Relaxed structures: amorphous Al75Sc25 oxynitride with 8% N

A learned potential made each cell by melting and quenching, and DFT then relaxed it at 0 K.

A cell of the glass, with its volume free (Al31N5O54Sc10), relaxed in r2SCAN+rVV10:
100
Lattice="10.2707 0 0 0 10.2707 0 0 0 10.2707" pbc="T T T"
O 0.358 4.618 0.05
O 0.813 2.025 0.194
O 7.021 8.905 0.189
Sc 8.449 5.334 0.252
Al 5.303 9.341 0.385
O 3.428 2.084 0.494
O 1.01 7.399 0.511
Al 1.662 5.764 0.7
Sc 4.65 6.452 0.81
O 4.907 4.189 0.971
O 6.579 6.127 1.102
Al 2.007 8.791 1.301
O 9.019 1.342 1.389
O 7.568 3.751 1.4
O 5.361 0.465 1.575
Al 0.854 3.309 1.576
Al 7.207 7.818 1.634
O 5.388 8.143 1.9
Al 3.774 1.162 1.953
N 2.235 4.512 1.983
N 8.651 6.783 2.115
O 2.934 7.366 2.104
O 0.473 9.343 2.183
Al 6.42 4.748 2.259
Al 3.895 3.965 2.366
O 2.98 9.941 2.377
Al 8.333 2.591 2.537
Al 10.254 0.727 2.563
O 9.734 3.829 2.597
Al 10.017 7.803 2.671
O 1.321 1.925 2.759
O 7.524 9.248 2.822
Al 6.418 0.348 2.976
O 0.584 6.316 3.137
O 3.81 2.437 3.242
O 4.838 5.223 3.2
Al 9.213 5.406 3.301
O 6.809 2.008 3.355
Sc 4.168 8.695 3.39
Sc 2.437 6.084 3.625
O 9.29 1.448 3.834
O 7.387 4.768 3.832
Al 2.196 2.688 4.104
O 9.577 8.376 4.344
O 5.229 10.212 4.286
Al 7.866 8.717 4.468
O 2.004 4.346 4.845
O 3.85 7.263 4.753
O 9.434 5.183 5.144
Sc 5.845 2.073 5.239
O 6.666 7.688 5.221
Sc 5.335 5.804 5.313
O 7.609 10.185 5.396
Al 8.863 1.139 5.499
Al 7.894 4.387 5.547
O 1.407 6.887 5.536
O 4.782 3.723 5.618
O 2.347 1.99 5.684
Al 0.385 8.571 5.721
O 2.101 9.212 5.684
Al 0.751 5.294 5.819
O 0.015 0.246 6.124
N 7.912 2.642 6.144
Al 2.893 7.63 6.303
Sc 5.832 9.377 6.328
Al 1.743 0.531 6.393
Sc 3.111 3.784 6.745
N 6.84 5.384 6.663
O 5.409 1.041 6.863
O 3.658 5.841 6.901
O 9.763 7.89 7.059
O 4.27 8.424 7.263
O 1.014 4.595 7.352
Sc 7.948 7.07 7.389
O 7.095 8.807 7.776
O 2.413 0.494 7.992
Al 8.157 2.677 7.99
Al 6.193 4.707 8.248
O 2.196 7.762 8.155
O 9.827 2.443 8.464
Al 3.8 6.719 8.514
Al 5.679 1.452 8.564
O 5.088 3.242 8.585
O 2.475 3.071 8.736
Al 3.309 9.29 8.692
Al 0.768 3.674 8.813
O 7.748 4.171 8.897
N 7.481 1.276 9
O 5.373 6.017 9.035
Sc 0.209 8.061 8.983
Al 7.774 9.718 9.093
O 8.824 6.832 9.208
O 4.754 0.12 9.285
O 9.536 9.84 9.41
Al 2.239 1.306 9.618
O 3.053 5.505 9.815
Al 9.399 1.316 9.896
Al 3.839 3.666 9.871
O 4.135 8.07 9.899
O 2.197 9.819 10.146

A cell of the glass, with its volume free (Al30N4O54Sc10), relaxed in r2SCAN+rVV10:
98
Lattice="10.4036 0 0 0 10.4036 0 0 0 10.4036" pbc="T T T"
Sc 3.469 1.387 0.182
O 8.387 4.481 0.188
O 4.826 7.494 0.175
O 7.57 9.45 0.249
O 1.479 1.095 0.467
Al 7.227 5.682 0.839
O 1.764 7.428 0.772
Sc 5.528 9.387 0.839
Al 7.266 2.894 0.944
Al 9.179 9.362 1.046
O 6.503 1.177 1.145
Al 3.444 6.997 1.199
O 3.783 10.143 1.226
Al 4.508 3.935 1.274
O 3.432 5.273 1.4
N 6.212 4.331 1.673
O 9.694 7.914 1.818
O 9.378 0.43 1.919
Sc 1.68 4.254 1.881
O 10.199 5.236 1.893
Al 0.649 1.016 2.11
O 3.435 2.656 2.081
O 0.379 2.769 2.136
O 7.596 6.552 2.34
Al 1.039 7.993 2.378
O 8.097 2.677 2.484
O 1.356 9.742 2.488
Al 3.096 9.542 2.698
N 3.213 7.743 2.903
O 5.87 9.528 2.875
Sc 7.498 0.76 2.96
Al 9.506 3.574 3.007
Al 9.339 6.47 2.955
Al 6.741 4.876 3.442
Sc 6.844 7.939 3.649
Al 3.157 1.879 3.673
O 3.684 0.218 3.947
O 1.457 1.471 3.91
O 1.827 4.687 3.934
O 8.602 4.93 3.879
O 5.573 6.122 3.916
O 8.218 9.516 3.942
N 0.311 7.35 4.002
Al 4.153 7.035 4.288
O 6.223 1.113 4.713
O 9.612 2.841 4.672
Al 5.165 10.123 4.712
Al 1.339 6.156 4.807
O 3.941 2.831 4.915
O 6.657 3.764 4.901
O 8.113 7.278 4.963
O 5.192 8.336 5.102
Sc 9.55 8.753 5.162
Al 0.386 1.693 5.289
Al 5.593 2.542 5.533
Al 8.369 3.797 5.551
O 3.019 6.489 5.552
Sc 2.425 3.949 5.76
O 9.919 0.317 6.02
O 0.838 5.379 6.294
O 1.302 2.58 6.506
Al 7.903 6.818 6.594
O 4.753 10.162 6.63
O 8.162 5.123 6.738
Al 5.273 8.475 6.923
O 8.303 2.583 6.95
O 9.484 7.531 7.156
O 5.214 2.462 7.312
Al 9.057 1.049 7.449
Al 2.993 6.318 7.365
O 3.278 4.547 7.598
N 6.784 7.791 7.63
Al 0.055 6.062 7.77
Al 4.436 0.908 7.923
O 4.333 7.29 7.853
O 1.634 6.753 8.298
O 7.991 10.379 8.312
Al 4.67 3.787 8.444
Sc 7.949 3.978 8.472
O 9.995 4.431 8.508
O 0.001 1.384 8.588
O 2.94 1.595 8.603
Sc 1.215 2.992 8.588
O 5.924 4.995 8.659
Al 5.762 6.799 8.964
Sc 8.381 8.28 8.957
O 2.009 9.31 8.951
O 5.289 0.291 9.376
Al 0.944 0.153 9.453
O 7.461 2.376 9.618
O 9.989 6.718 9.564
Al 1.107 7.91 9.581
Al 7.058 0.657 9.717
O 7.25 6.849 9.973
O 10.137 9.283 9.951
O 4.408 3.199 10.082
O 1.257 4.153 10.3
Al 10.098 5.067 10.35

A cell of the glass, with its volume free (Al31N5O54Sc10), relaxed in r2SCAN+rVV10:
100
Lattice="10.3876 0 0 0 10.3876 0 0 0 10.3876" pbc="T T T"
O 5.826 3.291 0.132
Al 4.031 3.65 0.11
O 7.649 8.164 0.114
O 0.803 5.186 0.217
Sc 7.418 2.139 0.334
O 1.493 0.467 0.481
O 6.311 6.084 0.467
Al 10.352 9.946 0.454
O 6.672 0.375 0.568
O 3.067 7.527 0.728
O 2.527 2.777 0.871
O 8.746 6.173 1.025
O 3.892 0.289 1.358
Al 1.339 3.991 1.356
Al 6.166 4.623 1.474
O 9.309 0.83 1.557
Al 7.36 7.138 1.63
O 10.106 3.462 1.718
O 4.446 4.453 1.738
O 9.862 8.872 1.764
Al 2.398 0.971 1.921
O 7.584 3.657 1.957
Al 8.974 4.78 2.012
Al 8.441 9.796 2.546
Sc 5.475 10.187 2.474
Al 9.987 2.013 2.668
Sc 2.997 7.581 2.694
O 7.072 8.545 2.676
O 1.875 4.848 2.792
O 6.738 5.913 2.925
O 7.243 0.609 3.123
O 1.331 1.879 3.066
O 2.037 9.726 3.121
Al 3.594 4.648 3.21
Al 0.477 8.824 3.217
O 1.107 7.228 3.329
O 4.419 8.73 3.577
O 9.374 5.217 3.669
O 3.996 6.233 3.783
O 3.699 3.062 3.937
Al 0.687 5.598 4.065
O 9.552 9.631 4.09
O 4.651 0.684 4.231
O 9.142 2.309 4.184
Sc 5.805 7.28 4.326
Al 7.609 1.494 4.518
Sc 7.475 4.59 4.545
Al 2.123 2.558 4.566
Al 3.27 9.98 4.556
O 6.469 2.788 4.772
Al 4.825 2.197 5.146
N 1.234 3.974 5.285
O 2.325 1.025 5.422
O 5.964 5.523 5.421
O 0.622 6.433 5.681
Al 8.939 9.319 5.719
N 7.94 7.793 5.847
O 7.888 0.431 5.911
Sc 9.951 3.018 5.931
O 2.6 9.054 5.954
O 3.999 3.369 6.341
O 5.15 8.036 6.25
N 8.509 4.4 6.412
Al 1.689 5.272 6.516
Al 4.822 4.949 6.564
O 3.342 5.968 6.603
Sc 9.263 6.381 6.665
Al 1.472 0.086 6.752
Al 3.499 7.787 6.771
O 10.385 9.195 6.845
O 0.044 1.313 6.874
O 5.402 1.362 6.881
Al 6.669 8.02 7.145
Al 6.976 0.792 7.398
Al 4.7 2.666 7.81
O 5.808 4.098 7.848
Al 7.59 3.861 7.943
O 0.875 5.393 8.063
O 6.893 9.567 8.109
O 2.19 0.317 8.395
O 6.512 6.796 8.408
Al 9.642 1.486 8.483
N 7.843 2.05 8.466
O 9.184 7.264 8.507
O 3.185 7.783 8.487
Al 10.093 8.737 8.533
O 3.616 2.483 9.122
N 0.377 2.671 9.243
Al 10.339 4.41 9.237
O 8.535 4.773 9.191
O 9.524 10.262 9.289
Al 1.963 1.793 9.504
O 3.575 5.22 9.692
Al 7.958 6.526 9.651
Sc 1.914 6.551 9.678
Sc 4.833 6.836 9.687
O 0.919 8.506 9.798
Al 6.618 9.402 9.87
O 4.984 8.85 9.984
Sc 3.02 9.375 9.952

A cell of the glass, with its volume free (Al30N5O54Sc11), relaxed in r2SCAN+rVV10:
100
Lattice="10.4623 0 0 0 10.4623 0 0 0 10.4623" pbc="T T T"
Al 3.534 10.335 0.098
Al 9.404 5.758 0.213
N 10.323 1.959 0.489
O 4.914 7.279 0.494
O 5.046 0.605 0.738
Al 1.729 2.479 0.694
Al 6.934 4.802 0.813
O 8.596 4.046 0.994
O 0.149 9.832 0.997
O 7.506 0.587 1.24
O 5.187 4.636 1.218
Al 10.427 8.052 1.217
O 3.018 9.147 1.313
Sc 6.892 7.762 1.448
O 2.669 6.057 1.58
O 10.236 6.251 1.718
Al 3.6 7.544 1.651
Al 9.014 10.264 1.733
O 1.173 3.757 1.978
O 8.757 8.479 1.953
O 2.303 1.491 2.168
Al 5.963 0.414 2.277
O 7.126 5.922 2.348
Al 1.251 5.455 2.443
Sc 9.849 2.681 2.498
Al 4.663 5.165 2.834
O 0.849 8.239 2.809
O 6.035 9.155 2.774
Sc 1.864 9.985 2.866
O 9.386 0.697 3.176
O 4.454 6.96 3.154
Al 2.283 2.697 3.494
O 3.473 4.028 3.473
O 5.774 1.477 3.588
O 8.704 3.882 3.726
Al 7.415 5.064 3.837
Sc 9.797 7.28 3.781
O 3.592 9.423 4.035
Al 5.026 8.392 4.078
O 5.751 4.644 4.197
N 0.728 5.744 4.234
N 0.658 2.792 4.345
O 1.453 0.212 4.707
Al 10.164 4.259 4.718
Al 9.136 0.068 4.778
O 3.334 1.954 4.896
Al 4.558 3.38 4.922
O 8.289 6.192 4.894
O 9.027 8.77 4.881
Al 3.193 0.144 5.302
Al 6.029 1.119 5.265
O 6.05 7.908 5.433
O 7.457 0.138 5.459
Al 0.886 1.608 5.723
Sc 2.144 5.744 5.786
Al 7.494 8.804 5.885
O 5.868 2.676 6.023
O 4.885 0.089 6.11
O 9.788 0.918 6.127
O 3.71 4.497 6.062
O 9.59 4.355 6.379
Al 8.391 5.598 6.527
O 3.354 7.185 6.457
Sc 5.007 6.002 6.814
O 2.59 10.221 6.974
O 6.839 4.999 7.089
O 1.244 2.476 7.242
O 1.456 4.992 7.491
O 8.174 9.077 7.476
O 0.617 7.617 7.638
Al 4.137 0.283 7.72
Sc 8.657 0.656 7.761
Al 0.028 3.722 7.778
O 8.605 6.625 7.918
Sc 2.524 8.349 7.852
Sc 2.935 3.398 7.986
Sc 6.023 3.081 8.073
O 4.289 1.953 8.188
O 9.2 2.544 8.402
O 5.82 6.993 8.389
Al 9.526 8.245 8.352
O 4.508 4.667 8.452
O 6.869 1.182 8.751
Al 7.162 5.872 8.755
Al 0.899 6.175 8.788
O 10.005 10.032 8.863
N 4.132 9.464 9.029
O 2.504 6.752 9.332
N 10.249 4.757 9.404
O 6.913 4.223 9.538
Al 5.343 8.217 9.498
Al 9.362 3.215 10.037
O 2.582 3.608 10.039
O 10.122 7.436 9.996
Al 0.433 0.451 10.083
O 2.151 0.86 10.089
Al 6.531 0.298 10.199
Sc 3.704 5.274 10.235
O 6.759 9.013 10.199
O 7.685 6.347 10.457

A cell of the glass, with its volume free (Al31N5O54Sc10), relaxed in r2SCAN+rVV10:
100
Lattice="10.4953 0 0 0 10.4953 0 0 0 10.4953" pbc="T T T"
Sc 7.309 1.014 0.164
Al 1.599 2.275 0.296
O 5.15 4.864 0.449
O 9.928 10.247 0.41
O 2.908 8.891 0.585
O 5.692 7.475 0.735
Sc 8.937 3.73 0.838
Sc 3.114 4.759 0.779
O 1.565 6.303 0.79
O 5.656 2.072 0.858
Al 8.982 8.754 0.919
N 7.408 9.653 1.113
O 2.987 2.627 1.523
O 8.503 1.833 1.831
Al 9.911 0.794 1.853
O 0.708 1.947 1.854
O 7.348 4.411 1.937
Al 0.449 6.472 2.145
O 10.014 7.966 2.101
O 4.64 10.485 2.076
Sc 5.854 5.846 2.158
O 10.376 4.792 2.339
Al 3.249 9.481 2.264
Al 4.833 1.724 2.386
Sc 6.099 8.957 2.442
O 3.721 5.595 2.474
Al 2.056 1.722 3.047
O 7.092 7.275 2.956
O 1.889 10.323 3.002
O 4.02 8.226 3.238
O 9.694 0.008 3.392
Al 7.074 3.758 3.583
Al 3.139 6.771 3.613
O 1.404 7.105 3.565
N 6.179 2.18 3.735
O 3.628 1.816 3.833
Al 10.382 3.867 3.797
Sc 7.97 1.046 3.99
Sc 0.409 9.045 3.953
O 6.833 9.919 4.055
N 6.013 5.136 4.194
O 1.074 2.612 4.331
O 8.726 3.445 4.368
Al 7.036 6.608 4.537
Al 4.885 2.021 5.057
O 0.295 4.869 5.202
O 3.249 5.969 5.232
O 8.471 6.006 5.339
Al 4.808 5.084 5.524
O 6.027 7.755 5.492
Al 5.934 9.566 5.451
O 9.746 8.622 5.684
O 8.269 0.873 6.012
Al 1.652 5.707 5.979
O 1.99 9.493 5.976
N 4.84 0.442 6.101
Al 1.124 2.871 6.12
O 4.496 3.438 6.102
Al 9.047 4.351 6.12
Al 9.499 6.958 6.429
Al 3.063 0.223 6.563
O 2.344 1.796 6.838
O 0.834 7.028 6.771
O 7.542 3.513 6.921
N 10.079 2.941 7.043
O 5.647 5.742 6.974
O 1.924 4.34 7.076
O 6.632 9.427 7.094
Sc 8.702 9.729 7.11
Al 6.405 7.471 7.242
Al 8.537 2.05 7.313
Al 1.109 8.709 7.271
O 9.457 5.466 7.594
O 8.203 7.54 7.56
Sc 3.37 3.217 7.933
Al 6.384 4.391 7.865
Al 5.372 10.366 7.921
O 0.035 9.914 8.021
O 3.642 10.31 8.273
O 8.591 0.856 8.656
O 5.224 3.371 8.745
Sc 0.228 4.102 8.718
O 5.667 7.826 8.794
O 1.9 8.381 8.863
Al 8.554 6.276 9.07
O 6.888 5.54 9.154
Al 10.306 0.657 9.361
O 6.094 10.341 9.485
Al 2.612 9.853 9.609
O 2.198 3.587 9.663
O 3.558 6.191 9.658
Al 5.312 6.383 9.834
O 1.655 0.756 9.862
O 10.372 2.468 9.986
O 7.633 3.032 9.952
O 9.593 5.193 10.068
O 8.34 7.781 10.065
Al 2.415 7.365 10.211
Al 6.62 8.689 10.164
Al 6.004 3.456 10.395

A cell of the glass, with its volume free (Al30N4O54Sc10), relaxed in r2SCAN+rVV10:
98
Lattice="10.3818 0 0 0 10.3818 0 0 0 10.3818" pbc="T T T"
Al 5.69 3.798 0.073
O 7.33 2.624 0.349
Al 9.024 3.274 0.275
O 0.49 7.256 0.434
O 5.491 8.051 0.468
O 8.359 7.627 0.605
Al 4.492 0.669 0.707
O 6.288 5.465 0.717
O 3.104 7.249 0.75
Al 4.743 6.437 0.754
O 10.074 2.031 1.041
Sc 7.067 9.089 1.117
N 8.922 4.883 1.159
Al 9.697 0.317 1.298
Al 1.537 1.65 1.393
Al 10.028 6.293 1.627
O 3.128 0.842 1.716
Al 6.658 2.059 1.876
O 5.365 3.314 1.934
N 5.81 0.449 1.968
O 0.834 10.321 2.048
O 1.213 5.549 2.26
Al 2.578 6.67 2.291
O 8.455 0.059 2.454
O 4.204 5.915 2.461
O 1.9 2.787 2.725
Al 8.385 4.309 2.841
Al 5.355 4.726 3.002
O 7.834 2.566 3.085
O 9.309 6.999 3.14
O 6.531 8.346 3.057
Al 1.187 4.213 3.411
Sc 3.512 1.505 3.59
N 7.024 5.292 3.64
O 2.035 7.786 3.56
Al 1.269 9.481 3.572
Al 6.026 9.947 3.58
Al 7.532 7.067 3.709
Al 8.468 1.064 3.948
O 9.85 4.221 3.901
O 2.253 0.22 4.429
O 4.931 4.056 4.641
O 2.233 4.944 4.677
O 10.339 9.241 4.723
O 4.817 0.164 4.77
O 7.244 0.151 4.828
Al 9.806 7.553 4.775
O 9.579 1.781 5.048
Al 2.154 6.706 5.132
Al 6.536 4.603 5.308
O 8.107 7.608 5.288
O 2.961 2.342 5.356
Al 9.299 3.729 5.516
Al 3.435 3.984 5.619
O 3.727 6.972 5.761
O 7.542 3.259 5.858
Al 6.015 0.147 6.118
Al 2.558 0.781 6.147
N 0.642 7.008 6.068
O 8.902 5.238 6.452
O 6.243 5.815 6.489
Al 10.046 1.614 6.724
O 0.168 3.293 6.733
Al 4.013 8.255 6.841
O 2.762 9.46 6.849
Sc 0.575 8.857 6.864
O 0.967 0.589 7.098
O 5.572 9.096 7.119
Sc 7.914 6.859 7.173
O 3.675 4.29 7.314
O 6.034 1.385 7.362
O 8.7 1.13 7.751
O 3.266 1.478 7.756
Sc 7.5 2.877 7.869
O 9.035 8.695 7.926
Sc 10.226 4.925 7.961
Sc 5.079 5.603 8.054
Al 4.794 1.162 8.538
O 4.03 7.481 8.48
Al 8.36 10.12 8.723
O 6.274 4.098 8.759
O 6.61 6.961 8.831
Sc 2.131 0.14 8.88
O 9.127 3.545 8.947
O 9.114 6.357 8.948
O 1.116 8.649 8.853
Sc 2.865 3.533 9.047
O 1.568 5.045 9.017
Al 5.549 8.511 9.088
Sc 2.099 6.944 9.519
O 6.806 9.817 9.467
O 4.196 10.127 9.531
Al 9.736 8.047 9.678
O 1.897 1.817 9.997
O 4.78 2.177 10
O 4.144 4.905 10.025
Al 7.738 6.127 10.233
O 9.394 9.888 10.171
